Relaxed surfaces of LaTeSrP (P4/nmm)

Miller indices refer to the conventional cell with roughly a = 4.4 Å, c = 12.6 Å. A slab's termination, or an adsorbate's site, needn't be the most stable one. Unless it was free, the lattice is the bulk crystal's, which may come from another functional.

A (001) slab (2 La, 2 P, 2 Sr and 2 Te atoms), relaxed in RPBE:
8
Lattice="4.5487 0 0 0 4.5487 0 0 0 25.2566" pbc="T T F"
Te 2.274 0 7.757
Sr 0 2.274 8.089
La 2.274 0 11.17
P 0 2.274 11.169
P 2.274 0 14.088
La 0 2.274 14.086
Sr 2.274 0 17.168
Te 0 2.274 17.5

A (001) slab with H added as an adsorbate (1 H, 4 La, 4 P, 4 Sr and 4 Te atoms, net moment 0.4 μB), relaxed in RPBE with the first 8 atoms held:
17
Lattice="4.5487 4.5487 0 -4.5487 4.5487 0 0 0 25.2566" pbc="T T F"
Te -2.274 4.549 6.507
Te 2.274 4.549 6.507
Sr 0 2.274 6.839
Sr 0 6.823 6.839
P 0 2.274 9.919
La -2.274 4.549 9.92
La 2.274 4.549 9.92
P 0 6.823 9.919
La 0.001 2.277 12.711
La 0.001 6.826 12.818
P -2.275 4.552 12.895
P 2.275 4.551 12.895
Sr -2.274 4.551 15.899
Sr 2.278 4.553 15.901
Te 0.002 6.824 16.363
Te 0.003 2.279 16.9
H -0.013 2.26 18.607

A (001) slab with H added as an adsorbate (1 H, 4 La, 4 P, 4 Sr and 4 Te atoms, net moment 0.5 μB), relaxed in RPBE with the first 8 atoms held:
17
Lattice="4.5487 4.5487 0 -4.5487 4.5487 0 0 0 25.2566" pbc="T T F"
Te -2.274 4.549 6.507
Te 2.274 4.549 6.507
Sr 0 2.274 6.839
Sr 0 6.823 6.839
P 0 2.274 9.919
La -2.274 4.549 9.92
La 2.274 4.549 9.92
P 0 6.823 9.919
La 0 2.286 12.779
La 0 6.808 12.815
P -2.299 4.55 12.862
P 2.299 4.55 12.862
Sr -2.365 4.579 15.863
Sr 2.364 4.58 15.863
Te 0 6.774 16.347
Te 0 2.43 16.362
H 0.003 0.694 17.092

A (001) slab (4 La, 4 P, 4 Sr and 4 Te atoms), relaxed in RPBE with the first 8 atoms held:
16
Lattice="4.5487 4.5487 0 -4.5487 4.5487 0 0 0 25.2566" pbc="T T F"
Te -2.274 4.549 6.507
Te 2.274 4.549 6.507
Sr 0 2.274 6.839
Sr 0 6.823 6.839
P 0 2.274 9.919
La -2.274 4.549 9.92
La 2.274 4.549 9.92
P 0 6.823 9.919
La 0.004 2.281 12.835
P -2.273 4.557 12.835
P 2.277 4.558 12.835
La 0.004 6.831 12.842
Sr -2.268 4.562 15.916
Sr 2.278 4.561 15.916
Te 0.004 2.286 16.244
Te 0.007 6.842 16.258
